Relaxed point defects in WTeSe (R3m)

Each is one defect in a periodic cell, named by the atoms that it adds and removes. Nearby atoms may have rearranged, and its site needn't be the most stable one. Unless it was free, the lattice is the bulk crystal's, which may come from another functional.

Te in place of one W atom (Se16Te17W15, charge +2), relaxed in r2SCAN+rVV10:
48
Lattice="6.8389 -3.9484 -6.8564 0 7.8969 -6.8564 6.8389 3.9484 6.8564" pbc="T T T"
Se 6.841 0.027 -8.5
Se 5.131 2.95 -8.472
Se 8.55 2.949 -8.472
Se 6.84 5.912 -8.457
Se 3.387 5.933 -8.414
Se 10.293 5.933 -8.417
Te 6.843 -3.415 -6.986
W 5.102 -0.905 -6.878
W 8.582 -0.902 -6.877
W 6.84 1.965 -6.855
W 5.128 4.905 -6.863
W 8.551 4.904 -6.864
W 3.409 1.983 -6.841
W 6.841 7.905 -6.832
Te 3.386 5.919 -5.053
Te 10.296 5.918 -5.056
Te 3.414 0.012 -4.979
Te 6.841 -0.01 -4.99
Te 10.27 0.013 -4.976
Te 5.133 2.959 -4.983
Te 8.548 2.959 -4.983
Te 6.841 5.886 -4.999
Te 1.904 8.949 -4.955
Te 11.78 8.945 -4.958
Te 1.714 2.913 -4.929
Te 11.968 2.915 -4.928
Te 5.199 8.879 -4.908
Te 8.485 8.878 -4.907
Se 2.043 1.106 -1.724
Se 11.643 1.104 -1.725
Se 5.129 6.794 -1.652
Se 8.551 6.796 -1.652
Se 5.232 1.011 -1.644
Se 8.449 1.01 -1.646
Se 6.841 3.937 -1.562
Se 3.477 3.979 -1.598
Se 10.206 3.978 -1.597
Se 6.838 9.68 -1.594
W 3.613 0.082 -0.001
W 10.069 0.083 -0.004
W 5.147 2.926 0.04
W 8.533 2.923 0.039
W 3.433 5.93 0.016
W 6.84 5.927 0.031
W 5.141 8.684 -0.026
W 8.538 8.685 -0.025
Te 6.841 9.744 1.805
Te 6.842 3.951 1.89

Te in place of one W atom (Se16Te17W15, charge +4), relaxed in r2SCAN+rVV10:
48
Lattice="6.8389 -3.9484 -6.8564 0 7.8969 -6.8564 6.8389 3.9484 6.8564" pbc="T T T"
Te 6.83 1.854 -11.835
Se 6.844 0.093 -8.555
Se 6.827 5.9 -8.471
Se 5.109 2.983 -8.44
Se 8.563 2.987 -8.435
Se 3.39 5.91 -8.406
Se 10.287 5.907 -8.426
Te 6.835 -3.224 -7.262
W 6.831 1.978 -6.869
W 3.4 1.991 -6.808
W 10.291 1.996 -6.812
W 1.757 4.77 -6.775
W 11.906 4.767 -6.795
W 5.136 4.944 -6.821
W 8.532 4.966 -6.834
W 6.861 7.868 -6.831
Te 1.838 8.879 -5.086
Te 11.832 8.86 -5.091
Te 3.454 -0.034 -4.993
Te 6.842 -0.034 -5.042
Te 10.236 -0.023 -4.991
Te 5.146 2.952 -4.966
Te 8.534 2.962 -4.984
Te 3.427 5.933 -4.963
Te 10.247 5.926 -4.973
Te 1.727 2.896 -4.872
Te 11.962 2.908 -4.871
Te 6.839 5.91 -4.937
Te 5.192 8.884 -4.921
Te 8.506 8.882 -4.904
Se 2.144 1.146 -1.819
Se 11.53 1.141 -1.825
Se 8.439 1.017 -1.669
Se 5.243 1.011 -1.643
Se 3.517 4.037 -1.618
Se 10.169 4.033 -1.616
Se 5.156 6.853 -1.601
Se 8.529 6.865 -1.592
Se 6.844 3.965 -1.535
Se 6.832 9.73 -1.399
W 1.756 3.069 -0.092
W 11.931 3.063 -0.096
W 3.64 0.018 -0.011
W 10.01 0.009 -0.025
W 5.144 2.938 0.037
W 8.542 2.924 0.037
W 6.843 5.948 0.069
Te 6.844 3.937 1.903

Te in place of one W atom (Se16Te17W15, charge -2), relaxed in r2SCAN+rVV10:
48
Lattice="6.8389 -3.9484 -6.8564 0 7.8969 -6.8564 6.8389 3.9484 6.8564" pbc="T T T"
Te 6.84 1.893 -11.868
Te 4.98 4.998 -11.768
Te 8.7 4.998 -11.77
Se 6.839 -0.004 -8.455
Se 5.122 2.955 -8.455
Se 8.557 2.955 -8.454
Se 3.42 5.927 -8.439
Se 6.84 5.947 -8.435
Se 10.26 5.927 -8.438
Te 6.838 -3.506 -7.017
W 6.839 1.973 -6.852
W 5.124 4.933 -6.855
W 8.555 4.934 -6.854
Te 3.403 0.027 -4.97
Te 6.841 -0.028 -5.019
Te 10.277 0.025 -4.969
Te 1.697 2.965 -4.956
Te 5.13 2.965 -4.996
Te 8.551 2.965 -4.996
Te 11.984 2.963 -4.956
Te 3.396 5.929 -5.031
Te 6.84 5.911 -4.994
Te 10.284 5.928 -5.03
Te 5.155 8.891 -4.935
Te 8.522 8.891 -4.934
Se 2.01 1.106 -1.743
Se 11.667 1.106 -1.743
Se 5.202 1.014 -1.631
Se 8.477 1.014 -1.63
Se 6.839 3.942 -1.57
Se 3.482 3.988 -1.61
Se 10.197 3.987 -1.608
Se 5.142 6.849 -1.633
Se 8.537 6.849 -1.634
Se 6.839 9.726 -1.636
W 3.571 0.032 -0.002
W 10.106 0.032 0.001
W 6.839 0.054 0.03
W 8.545 2.95 0.035
W 1.789 3.021 -0.007
W 5.132 2.95 0.035
W 11.89 3.019 -0.006
W 3.453 5.921 0.013
W 6.84 5.93 0.028
W 10.225 5.923 0.013
W 5.102 8.785 -0.017
W 8.578 8.785 -0.018
Te 6.84 3.951 1.883

Te in place of one W atom (Se16Te17W15, charge -4), loosely relaxed in r2SCAN+rVV10:
48
Lattice="6.8389 -3.9484 -6.8564 0 7.8969 -6.8564 6.8389 3.9484 6.8564" pbc="T T T"
Te 6.84 1.913 -11.886
Te 4.95 4.974 -11.724
Te 8.729 4.973 -11.73
Se 5.109 2.938 -8.456
Se 8.571 2.937 -8.454
Se 6.84 -0.041 -8.421
Se 3.403 5.933 -8.428
Se 10.276 5.934 -8.427
Se 6.84 5.951 -8.426
Te 6.834 -3.253 -6.997
W 6.838 1.968 -6.862
W 5.105 4.93 -6.86
W 8.575 4.931 -6.86
Te 6.841 -0.066 -5.067
Te 5.131 2.953 -5.005
Te 8.55 2.952 -5.007
Te 3.394 5.942 -5.039
Te 6.84 5.906 -5.008
Te 10.288 5.942 -5.039
Te 3.412 0.036 -4.895
Te 10.269 0.033 -4.892
Te 1.698 2.952 -4.944
Te 11.981 2.951 -4.943
Te 5.155 8.888 -4.91
Te 8.523 8.888 -4.908
Se 2.048 1.095 -1.779
Se 11.627 1.096 -1.784
Se 3.486 3.999 -1.69
Se 10.194 4 -1.686
Se 5.216 1.021 -1.648
Se 8.463 1.02 -1.648
Se 5.137 6.836 -1.643
Se 8.541 6.836 -1.644
Se 6.839 9.733 -1.602
Se 6.84 3.922 -1.516
W 3.595 0.061 -0.007
W 6.84 0.077 0.033
W 10.083 0.061 -0.005
W 5.017 2.942 0.033
W 8.66 2.939 0.034
W 1.912 3.01 -0.006
W 11.77 3.009 -0.005
W 3.469 5.875 0.017
W 10.211 5.88 0.017
W 6.839 5.964 0.025
W 5.106 8.761 -0.011
W 8.573 8.762 -0.012
Te 6.84 3.929 1.82

Te in place of one W atom (Se16Te17W15, charge +3, atomic moments summing to 0.7 μB), relaxed in r2SCAN+rVV10:
48
Lattice="6.8389 -3.9484 -6.8564 0 7.8969 -6.8564 6.8389 3.9484 6.8564" pbc="T T T"
Se 6.841 0.058 -8.528
Se 8.557 2.949 -8.459
Se 5.123 2.95 -8.459
Se 3.401 5.913 -8.417
Se 6.839 5.901 -8.441
Se 10.277 5.909 -8.421
Te 6.846 -3.265 -7.181
W 6.84 1.965 -6.854
W 3.402 1.996 -6.822
W 10.279 1.996 -6.822
W 5.129 4.896 -6.845
W 8.552 4.896 -6.845
W 6.835 7.905 -6.823
Te 3.434 -0.016 -4.99
Te 6.841 -0.037 -5.02
Te 10.25 -0.013 -4.987
Te 5.142 2.946 -4.966
Te 8.539 2.946 -4.966
Te 3.424 5.919 -5.016
Te 6.841 5.887 -4.982
Te 10.256 5.919 -5.016
Te 1.863 8.889 -5.036
Te 11.823 8.881 -5.041
Te 1.719 2.906 -4.887
Te 11.962 2.907 -4.887
Te 5.19 8.879 -4.905
Te 8.494 8.878 -4.912
Se 2.125 1.127 -1.797
Se 11.563 1.119 -1.798
Se 5.24 1.009 -1.649
Se 8.438 1.008 -1.645
Se 3.5 4.014 -1.602
Se 10.185 4.012 -1.603
Se 5.143 6.824 -1.628
Se 8.538 6.824 -1.629
Se 6.84 3.957 -1.542
Se 6.839 9.714 -1.452
W 1.753 3.049 -0.063
W 11.931 3.044 -0.063
W 3.632 0.047 -0.011
W 10.054 0.043 -0.018
W 5.144 2.924 0.04
W 8.537 2.927 0.038
W 5.092 8.686 0.021
W 8.586 8.685 0.021
W 6.84 5.949 0.056
Te 6.842 3.941 1.897
Te 6.84 9.697 1.852

Te in place of one W atom (Se16Te17W15, charge +1, atomic moments summing to 0.9 μB), relaxed in r2SCAN+rVV10:
48
Lattice="6.8389 -3.9484 -6.8564 0 7.8969 -6.8564 6.8389 3.9484 6.8564" pbc="T T T"
Se 6.841 0.014 -8.489
Se 5.127 2.947 -8.462
Se 8.555 2.946 -8.462
Se 3.404 5.927 -8.431
Se 6.84 5.921 -8.442
Se 10.277 5.926 -8.433
Te 6.847 -3.397 -6.977
W 6.841 1.96 -6.857
W 5.119 4.916 -6.86
W 8.562 4.915 -6.86
Te 3.407 0.009 -4.971
Te 6.841 -0.019 -5
Te 10.275 0.01 -4.969
Te 5.13 2.952 -4.995
Te 8.552 2.952 -4.993
Te 3.391 5.915 -5.038
Te 6.841 5.896 -5.006
Te 10.291 5.916 -5.04
Te 1.712 2.92 -4.947
Te 11.971 2.92 -4.948
Te 1.906 8.948 -4.943
Te 5.186 8.881 -4.913
Te 8.494 8.881 -4.916
Te 11.778 8.943 -4.949
Se 2.04 1.101 -1.727
Se 11.646 1.096 -1.725
Se 5.219 1.007 -1.642
Se 8.458 1.007 -1.641
Se 6.84 3.928 -1.564
Se 3.481 3.973 -1.607
Se 10.202 3.972 -1.609
Se 5.13 6.807 -1.64
Se 8.551 6.81 -1.641
Se 6.838 9.706 -1.587
W 6.838 0.025 0.026
W 3.602 0.051 0
W 10.079 0.051 -0.003
W 5.136 2.924 0.038
W 8.545 2.925 0.036
W 1.764 3.038 -0.017
W 11.919 3.036 -0.018
W 3.439 5.909 0.015
W 6.841 5.919 0.025
W 10.242 5.909 0.014
W 5.133 8.727 -0.024
W 8.549 8.728 -0.022
Te 6.842 9.765 1.799
Te 6.841 3.946 1.882

Te in place of one W atom (Se16Te17W15, charge -1, atomic moments summing to 0.8 μB), loosely relaxed in r2SCAN+rVV10:
48
Lattice="6.8389 -3.9484 -6.8564 0 7.8969 -6.8564 6.8389 3.9484 6.8564" pbc="T T T"
Te 6.84 1.906 -11.917
Te 4.963 5.006 -11.767
Te 8.717 5.007 -11.767
Se 6.839 0.002 -8.463
Se 5.121 2.955 -8.454
Se 8.558 2.955 -8.453
Se 3.417 5.928 -8.442
Se 6.84 5.944 -8.43
Se 10.265 5.928 -8.441
Te 6.84 -3.438 -6.99
W 6.839 1.97 -6.854
W 5.117 4.932 -6.854
W 8.563 4.933 -6.854
Te 3.401 0.024 -4.964
Te 6.84 -0.024 -5.014
Te 10.278 0.022 -4.963
Te 1.703 2.949 -4.959
Te 11.975 2.946 -4.958
Te 5.129 2.96 -4.999
Te 8.551 2.96 -4.999
Te 3.395 5.924 -5.026
Te 6.84 5.916 -5.007
Te 10.287 5.924 -5.026
Te 5.161 8.892 -4.932
Te 8.516 8.893 -4.93
Se 2.017 1.11 -1.741
Se 11.661 1.109 -1.74
Se 5.201 1.014 -1.631
Se 8.477 1.015 -1.632
Se 6.839 3.939 -1.57
Se 3.482 3.985 -1.614
Se 10.197 3.985 -1.613
Se 5.135 6.837 -1.632
Se 8.543 6.839 -1.633
Se 6.838 9.727 -1.612
W 3.575 0.03 0.001
W 10.101 0.032 0.002
W 6.839 0.054 0.027
W 5.128 2.947 0.035
W 8.549 2.947 0.035
W 1.789 3.028 -0.009
W 11.89 3.028 -0.008
W 3.448 5.912 0.015
W 6.839 5.925 0.025
W 10.23 5.914 0.015
W 5.113 8.775 -0.018
W 8.568 8.778 -0.02
Te 6.839 3.951 1.881

Te in place of one W atom (Se16Te17W15, charge -3, atomic moments summing to 0.8 μB), loosely relaxed in r2SCAN+rVV10:
48
Lattice="6.8389 -3.9484 -6.8564 0 7.8969 -6.8564 6.8389 3.9484 6.8564" pbc="T T T"
Te 6.84 1.905 -11.877
Te 8.718 4.989 -11.753
Te 4.961 4.989 -11.745
Se 5.116 2.945 -8.455
Se 8.563 2.944 -8.455
Se 6.839 -0.031 -8.433
Se 3.412 5.929 -8.435
Se 6.839 5.949 -8.427
Se 10.267 5.93 -8.436
Te 6.833 -3.384 -7.007
W 6.839 1.967 -6.857
W 5.11 4.93 -6.858
W 8.569 4.929 -6.858
Te 6.841 -0.053 -5.044
Te 5.131 2.957 -5
Te 8.55 2.956 -5.001
Te 3.396 5.935 -5.031
Te 6.84 5.908 -5.007
Te 10.284 5.934 -5.031
Te 3.402 0.031 -4.935
Te 10.278 0.03 -4.933
Te 1.697 2.961 -4.947
Te 11.982 2.96 -4.949
Te 5.156 8.89 -4.922
Te 8.522 8.889 -4.921
Se 2.031 1.101 -1.758
Se 11.644 1.102 -1.763
Se 5.208 1.016 -1.644
Se 8.472 1.015 -1.642
Se 3.491 3.994 -1.648
Se 10.19 3.994 -1.644
Se 5.14 6.847 -1.638
Se 8.539 6.847 -1.639
Se 6.839 9.737 -1.616
Se 6.84 3.935 -1.547
W 3.587 0.043 -0.004
W 10.092 0.043 -0.002
W 6.839 0.071 0.03
W 5.084 2.941 0.033
W 8.593 2.941 0.033
W 1.857 3.018 -0.007
W 11.824 3.013 -0.006
W 3.462 5.901 0.015
W 6.84 5.949 0.027
W 10.217 5.905 0.015
W 5.1 8.777 -0.014
W 8.578 8.776 -0.013
Te 6.84 3.943 1.854

W in place of one Se atom (Se15Te16W17, charge -2, atomic moments summing to 1.6 μB), relaxed in r2SCAN+rVV10:
48
Lattice="6.8389 -3.9484 -6.8564 0 7.8969 -6.8564 6.8389 3.9484 6.8564" pbc="T T T"
Te 6.828 1.983 -11.862
Te 8.536 4.937 -11.866
Te 5.086 4.96 -11.913
Se 6.862 -0.009 -8.508
Se 8.546 2.97 -8.549
Se 10.27 5.904 -8.498
Se 5.155 2.962 -8.437
Se 3.454 5.898 -8.44
Se 6.844 5.898 -8.448
W 6.914 1.957 -6.887
W 10.2 2.014 -6.909
W 8.578 4.892 -6.88
W 3.387 2.052 -6.837
W 1.783 4.937 -6.799
W 5.151 4.929 -6.817
W 3.451 7.827 -6.799
W 6.756 7.868 -6.836
Te 6.841 -0.03 -5.045
Te 10.269 -0.006 -5.035
Te 5.199 2.917 -5.008
Te 8.577 2.946 -4.983
Te 11.972 2.959 -5.029
Te 6.9 5.887 -4.994
Te 10.277 5.938 -5.041
Te 3.462 5.896 -4.924
Te 1.847 3.032 -4.798
Te 5.137 8.728 -4.801
Se 5.094 0.843 -1.658
Se 8.644 7.007 -1.659
Se 1.744 0.934 -1.587
Se 8.445 1 -1.641
Se 11.954 0.99 -1.643
Se 3.523 3.914 -1.624
Se 10.193 4.024 -1.641
Se 5.217 6.843 -1.624
Se 6.894 9.862 -1.588
W 6.244 4.292 -1.223
W 10.226 -0.002 -0.052
W 8.418 3.033 -0.139
W 11.962 2.981 -0.052
W 13.666 0.003 -0.013
W 1.726 2.938 -0.027
W 5.151 8.879 -0.021
W 5.07 2.618 0.09
W 7.099 6.148 0.096
Te 8.519 1.048 1.773
Te 10.19 3.934 1.77
Te 6.772 3.987 1.76

W in place of one Se atom (Se15Te16W17, charge -4), loosely relaxed in r2SCAN+rVV10:
48
Lattice="6.8389 -3.9484 -6.8564 0 7.8969 -6.8564 6.8389 3.9484 6.8564" pbc="T T T"
Te 6.859 1.979 -11.878
Te 5.133 4.949 -11.887
Te 8.581 4.947 -11.925
Se 5.151 2.989 -8.629
Se 6.791 0.01 -8.541
Se 3.423 5.871 -8.512
Se 6.83 5.886 -8.479
Se 10.233 5.896 -8.452
Se 8.525 2.935 -8.412
W 8.462 -1.005 -6.93
W 6.678 1.962 -6.887
W 3.577 2.074 -6.902
W 5.125 4.851 -6.884
W 6.941 7.86 -6.875
W 8.52 4.943 -6.838
W 11.91 4.914 -6.817
W 10.226 7.84 -6.821
Te 1.714 2.935 -5.067
Te 8.5 2.895 -5.065
Te 3.406 5.923 -5.056
Te 6.824 -0.026 -5.028
Te 6.785 5.899 -5.006
Te 10.225 5.898 -4.954
Te 5.128 2.97 -4.913
Te 11.853 3.028 -4.786
Te 8.531 8.742 -4.833
Se 8.589 0.839 -1.696
Se 1.699 0.971 -1.672
Se 5.054 7.015 -1.72
Se 11.931 0.947 -1.605
Se 5.208 1.025 -1.632
Se 10.141 3.948 -1.6
Se 3.443 3.994 -1.638
Se 8.492 6.829 -1.617
Se 6.788 9.855 -1.608
W 7.371 4.28 -1.326
W 5.408 3.173 -0.248
W 3.404 -0.038 -0.078
W 8.513 2.629 0.037
W 11.957 2.958 -0.047
W 3.538 6.005 -0.003
W 8.529 8.86 -0.044
W 6.557 6.127 0.071
Te 5.148 1.08 1.697
Te 3.467 3.906 1.73
Te 10.202 3.944 1.767
Te 6.89 4.01 1.832
W 6.843 3.955 6.827

W in place of one Te atom (Se16Te15W17, charge -2, atomic moments summing to 1.6 μB), loosely relaxed in r2SCAN+rVV10:
48
Lattice="6.8389 -3.9484 -6.8564 0 7.8969 -6.8564 6.8389 3.9484 6.8564" pbc="T T T"
W 6.814 3.951 -13.666
Te 6.872 1.961 -11.838
Te 5.098 4.948 -11.8
Te 8.571 4.904 -11.845
Se 3.463 5.888 -8.457
Se 6.83 -0.017 -8.402
Se 5.198 2.938 -8.398
Se 8.563 2.953 -8.421
Se 6.885 5.873 -8.402
Se 10.264 5.928 -8.39
W 5.107 -0.968 -6.788
W 8.562 -0.992 -6.816
W 3.397 2.035 -6.836
W 6.907 1.95 -6.779
W 10.207 1.998 -6.775
W 1.783 4.924 -6.844
W 5.146 4.924 -6.807
W 8.581 4.885 -6.776
W 3.462 7.822 -6.841
W 6.79 7.866 -6.83
W 10.212 7.905 -6.781
Te 3.291 0.035 -4.969
Te 5.147 2.932 -4.969
Te 6.857 5.911 -4.957
Te 8.45 8.96 -4.952
Te 6.856 -0.035 -4.937
Te 10.352 -0.046 -4.942
Te 8.561 2.949 -4.872
Te 12.052 2.887 -4.943
Te 1.747 2.975 -4.934
Te 3.44 5.901 -4.946
Te 10.293 5.911 -4.938
Te 5.136 8.83 -4.936
Se 5.129 0.763 -1.752
Se 8.722 7.014 -1.759
Se 1.705 0.964 -1.554
Se 3.387 3.957 -1.576
Se 5.102 6.928 -1.578
Se 6.847 9.877 -1.563
Se 8.514 1.01 -1.54
Se 11.925 0.999 -1.533
Se 6.733 3.997 -1.53
Se 10.205 3.955 -1.529
W 5.012 2.648 -0.106
W 7.046 6.165 -0.105
W 5.146 8.862 0.043
W 8.415 3.012 0.068
W 6.265 4.266 1.198

W in place of one Te atom (Se16Te15W17, charge -4), loosely relaxed in r2SCAN+rVV10:
48
Lattice="6.8389 -3.9484 -6.8564 0 7.8969 -6.8564 6.8389 3.9484 6.8564" pbc="T T T"
Te 6.861 1.956 -11.854
Te 8.573 4.918 -11.861
Te 5.096 4.944 -11.783
Se 8.581 2.964 -8.497
Se 3.446 5.896 -8.476
Se 6.834 -0.026 -8.405
Se 6.879 5.858 -8.398
Se 10.253 5.925 -8.396
Se 5.205 2.908 -8.346
W 5.112 -0.991 -6.783
W 8.572 -0.979 -6.825
W 7.038 1.944 -6.775
W 10.137 2.02 -6.765
W 8.583 4.843 -6.778
W 1.8 4.91 -6.842
W 11.971 4.914 -6.825
W 5.112 4.954 -6.814
W 3.477 7.817 -6.836
W 6.742 7.863 -6.835
W 10.231 7.906 -6.787
W 13.636 7.91 -6.81
Te 3.307 0.036 -4.952
Te 5.152 2.902 -5.032
Te 6.848 5.899 -4.97
Te 8.445 8.967 -4.979
Te 6.869 -0.041 -4.93
Te 10.383 -0.039 -4.911
Te 12.031 2.873 -4.902
Te 1.719 2.977 -4.899
Te 3.435 5.902 -4.925
Te 10.295 5.912 -4.943
Te 5.135 8.834 -4.894
Te 8.573 2.97 -4.801
Se 5.118 0.75 -1.787
Se 8.704 7.028 -1.804
Se 11.929 0.997 -1.553
Se 3.433 3.951 -1.552
Se 5.083 6.918 -1.561
Se 6.853 9.875 -1.556
Se 1.71 0.966 -1.547
Se 8.497 1.022 -1.514
Se 6.75 4.008 -1.541
Se 10.228 3.958 -1.537
W 5.075 2.606 -0.096
W 7.062 6.175 -0.108
W 10.141 5.98 0.013
W 8.435 3.063 0.071
W 6.216 4.306 1.157

W in place of one Te atom (Se16Te15W17, charge -1, atomic moments summing to 0.7 μB), relaxed in r2SCAN+rVV10:
48
Lattice="6.8389 -3.9484 -6.8564 0 7.8969 -6.8564 6.8389 3.9484 6.8564" pbc="T T T"
W 6.812 3.95 -13.66
Te 6.878 1.967 -11.82
Te 8.562 4.892 -11.829
Te 5.091 4.952 -11.795
Se 3.464 5.89 -8.456
Se 6.83 -0.025 -8.391
Se 5.208 2.94 -8.414
Se 8.592 2.933 -8.401
Se 6.898 5.873 -8.408
Se 10.28 5.924 -8.379
W 5.087 -0.968 -6.79
W 3.42 2.039 -6.84
W 6.901 1.955 -6.781
W 10.249 1.952 -6.759
W 1.764 4.941 -6.848
W 5.163 4.918 -6.814
W 8.59 4.882 -6.776
W 3.436 7.831 -6.846
W 6.813 7.865 -6.831
W 10.207 7.912 -6.78
Te 5.154 2.939 -4.962
Te 3.446 5.902 -4.96
Te 6.864 5.909 -4.955
Te 5.132 8.84 -4.965
Te 10.325 -0.058 -4.912
Te 6.847 -0.039 -4.947
Te 8.574 2.937 -4.884
Te 12.063 2.89 -4.928
Te 1.759 2.982 -4.943
Te 10.301 5.908 -4.944
Te 8.444 8.961 -4.945
Se 8.723 7.016 -1.753
Se 5.129 0.785 -1.731
Se 1.686 0.957 -1.565
Se 3.353 3.961 -1.604
Se 5.112 6.921 -1.573
Se 6.844 9.887 -1.572
Se 8.52 1.011 -1.548
Se 11.919 0.999 -1.531
Se 6.723 3.995 -1.54
Se 10.191 3.955 -1.53
W 4.96 2.696 -0.118
W 7.05 6.154 -0.1
W 1.733 2.931 0.045
W 5.179 8.861 0.047
W 8.399 3.006 0.06
W 6.251 4.277 1.205
Te 10.12 3.991 1.88

W in place of one Te atom (Se16Te15W17, charge -3, atomic moments summing to 0.7 μB), relaxed in r2SCAN+rVV10:
48
Lattice="6.8389 -3.9484 -6.8564 0 7.8969 -6.8564 6.8389 3.9484 6.8564" pbc="T T T"
W 6.813 3.958 -13.666
Te 6.865 1.96 -11.847
Te 5.094 4.941 -11.796
Te 8.568 4.919 -11.844
Se 8.564 2.973 -8.49
Se 3.449 5.893 -8.464
Se 6.833 -0.023 -8.41
Se 5.201 2.918 -8.354
Se 6.878 5.864 -8.406
Se 10.25 5.924 -8.39
W 5.118 -0.979 -6.784
W 8.562 -0.983 -6.821
W 7.011 1.941 -6.779
W 10.139 2.034 -6.786
W 1.787 4.913 -6.842
W 5.13 4.95 -6.81
W 8.565 4.855 -6.778
W 11.975 4.914 -6.818
W 3.45 7.82 -6.836
W 6.768 7.85 -6.828
W 10.209 7.906 -6.785
Te 3.309 0.036 -4.954
Te 5.154 2.907 -5.022
Te 12.035 2.887 -4.964
Te 6.851 5.898 -4.955
Te 8.448 8.967 -4.961
Te 6.866 -0.041 -4.927
Te 1.734 2.982 -4.9
Te 3.432 5.9 -4.934
Te 10.286 5.914 -4.943
Te 5.13 8.812 -4.915
Te 8.57 2.966 -4.818
Se 5.12 0.749 -1.758
Se 8.705 7.024 -1.794
Se 1.705 0.971 -1.554
Se 3.424 3.954 -1.553
Se 5.092 6.921 -1.568
Se 6.848 9.876 -1.561
Se 8.498 1.02 -1.524
Se 11.924 0.996 -1.538
Se 6.748 4.007 -1.528
Se 10.229 3.961 -1.532
W 5.067 2.618 -0.089
W 7.064 6.176 -0.101
W 10.159 5.982 0.016
W 8.436 3.046 0.073
W 6.288 4.271 1.194
Te 3.538 3.903 1.894

One Te vacancy (Se32Te31W32, charge -2), relaxed in r2SCAN+rVV10:
95
Lattice="-13.6778 0 0 -6.8389 -11.8453 0 -6.8389 -3.9484 13.7127" pbc="T T T"
W -20.515 -11.835 0.036
W -17.06 -11.837 0.028
W -10.288 -11.837 0.028
W -18.787 -8.873 0.017
W -8.559 -8.876 0.015
W -6.833 -5.933 -0.001
W -15.374 -2.966 0.008
W -11.973 -2.97 0.007
W -8.543 -2.984 0.001
W -5.12 -2.978 0.001
Te -16.904 -7.914 1.782
Te -10.451 -7.912 1.767
Te -15.293 -5.036 1.805
Te -12.037 -5.032 1.812
Te -8.57 -4.967 1.843
Te -5.091 -4.966 1.838
Te -6.835 -1.989 1.844
Te -18.774 -10.836 1.873
Te -15.293 -10.816 1.878
Te -12.053 -10.82 1.885
Te -8.576 -10.835 1.874
Te -6.837 -7.892 1.869
Te -13.673 -1.982 1.87
Te -10.25 -1.991 1.86
Te -3.416 -1.989 1.863
Se -22.227 -12.823 5.273
Se -18.808 -12.823 5.274
Se -15.388 -12.821 5.272
Se -11.971 -12.821 5.272
Se -20.517 -9.862 5.273
Se -17.095 -9.86 5.276
Se -13.679 -9.851 5.28
Se -10.262 -9.86 5.275
Se -18.802 -6.903 5.269
Se -15.381 -6.904 5.277
Se -11.977 -6.904 5.276
Se -8.555 -6.903 5.268
Se -17.094 -3.942 5.269
Se -13.679 -3.942 5.273
Se -10.264 -3.942 5.27
Se -6.84 -3.938 5.269
W -20.518 -13.814 6.883
W -17.096 -13.812 6.88
W -13.679 -13.808 6.882
W -10.261 -13.812 6.879
W -18.805 -10.849 6.884
W -15.386 -10.849 6.885
W -11.971 -10.849 6.885
W -8.551 -10.849 6.883
W -17.096 -7.887 6.885
W -13.679 -7.887 6.899
W -10.262 -7.887 6.884
W -6.84 -7.883 6.877
W -18.807 -4.926 6.877
W -15.387 -4.927 6.884
W -11.971 -4.928 6.884
W -8.55 -4.926 6.877
Te -22.232 -12.827 8.738
Te -18.805 -12.827 8.739
Te -15.391 -12.824 8.743
Te -11.969 -12.825 8.742
Te -20.518 -9.857 8.733
Te -17.098 -9.865 8.744
Te -13.679 -9.867 8.748
Te -10.26 -9.865 8.743
Te -18.811 -6.896 8.737
Te -15.394 -6.898 8.749
Te -11.965 -6.898 8.748
Te -8.549 -6.896 8.736
Te -17.102 -3.939 8.738
Te -13.68 -3.94 8.741
Te -10.258 -3.94 8.737
Te -6.841 -3.939 8.735
Se -20.514 -11.802 11.903
Se -25.628 -14.8 12.149
Se -22.222 -14.807 12.093
Se -18.803 -14.809 12.089
Se -15.399 -14.8 12.146
Se -23.846 -11.893 12.149
Se -13.674 -11.859 12.115
Se -15.38 -8.897 12.091
Se -11.958 -8.898 12.098
Se -22.21 -8.848 12.062
Se -18.799 -8.843 12.052
Se -20.511 -5.898 12.128
Se -17.095 -5.911 12.127
Se -13.672 -5.948 12.1
Se -10.249 -5.911 12.126
Se -17.187 -11.891 12.158
W -20.493 -9.923 13.566
W -21.935 -12.875 13.675
W -19.11 -12.891 13.676
W -23.889 -9.85 13.679
W -17.127 -9.828 13.677
W -13.671 -3.967 13.696
